Relaxed surfaces of BPt5Ag4 (P31m)

Miller indices refer to the conventional cell with roughly a = 4.9 Å, c = 14.8 Å. A slab's termination, or an adsorbate's site, needn't be the most stable one. Unless it was free, the lattice is the bulk crystal's, which may come from another functional.

A (0001) slab (8 Ag, 2 B and 10 Pt atoms), relaxed in RPBE with the first 9 atoms held:
20
Lattice="4.9543 0 0 -2.4771 4.2905 0 0 0 26.9856" pbc="T T F"
Ag 3.294 0 5.969
Ag 0.83 1.438 5.969
Ag -1.647 2.853 5.969
Pt 1.636 0 8.368
Pt -0.818 1.417 8.368
Pt 1.659 2.874 8.368
Pt 0 0 10.717
Ag 2.477 1.43 10.753
Ag 0 2.86 10.753
Ag 3.319 0 13.163
Ag 0.817 1.416 13.163
Ag -1.66 2.875 13.163
Pt 1.664 0 15.629
Pt -0.832 1.441 15.629
Pt 1.645 2.85 15.629
B 2.477 1.43 17.125
B 0 2.86 17.125
Pt 1.675 0 18.555
Pt -0.838 1.451 18.555
Pt 1.64 2.84 18.555

A (0001) slab with C added as an adsorbate (24 Ag, 6 B, 1 C and 30 Pt atoms), relaxed in RPBE with the first 27 atoms held:
61
Lattice="0 8.581 0 -7.4314 4.2905 0 0 0 26.9856" pbc="T T F"
Ag -1.647 2.853 5.969
Ag -4.137 4.291 5.969
Ag -6.601 5.728 5.969
Ag -1.647 5.728 5.969
Ag -4.124 7.143 5.969
Ag -6.614 8.581 5.969
Ag -1.66 8.581 5.969
Ag -4.124 10.019 5.969
Ag -6.601 11.434 5.969
Pt -0.818 1.417 8.368
Pt -3.295 2.874 8.368
Pt -5.795 4.291 8.368
Pt -0.841 4.291 8.368
Pt -3.295 5.707 8.368
Pt -5.772 7.164 8.368
Pt -0.818 7.164 8.368
Pt -3.318 8.581 8.368
Pt -5.772 9.998 8.368
Pt 0 0 10.717
Pt -2.477 4.291 10.717
Pt -4.954 8.581 10.717
Ag -2.477 1.43 10.753
Ag -4.954 2.86 10.753
Ag 0 2.86 10.753
Ag -4.954 5.721 10.753
Ag 0 5.721 10.753
Ag -2.477 7.151 10.753
Ag -4.137 7.166 13.137
Ag -6.588 8.581 13.137
Ag -4.137 9.996 13.137
Ag -1.656 2.868 13.151
Ag -4.12 4.291 13.151
Ag -6.619 5.697 13.191
Ag -1.656 5.713 13.151
Ag -1.624 8.581 13.191
Ag -6.619 11.465 13.191
Pt -3.308 2.852 15.572
Pt -0.816 4.291 15.572
Pt -3.308 5.729 15.572
Pt -5.779 7.152 15.592
Pt -3.304 8.581 15.592
Pt -5.779 10.01 15.592
Pt -0.834 1.445 15.724
Pt -5.763 4.291 15.724
Pt -0.834 7.136 15.724
B -4.918 5.78 17.076
B -2.546 7.149 17.076
B -7.399 7.212 17.076
B -7.399 9.95 17.076
B -2.546 10.013 17.076
B -4.918 11.383 17.076
Pt -3.305 2.857 18.513
Pt -0.822 4.291 18.513
Pt -3.305 5.724 18.513
Pt -5.784 7.143 18.516
Pt -3.294 8.581 18.516
Pt -5.784 10.019 18.516
Pt -0.876 1.517 18.647
Pt -5.68 4.291 18.647
Pt -0.876 7.064 18.647
C 0 0 19.477
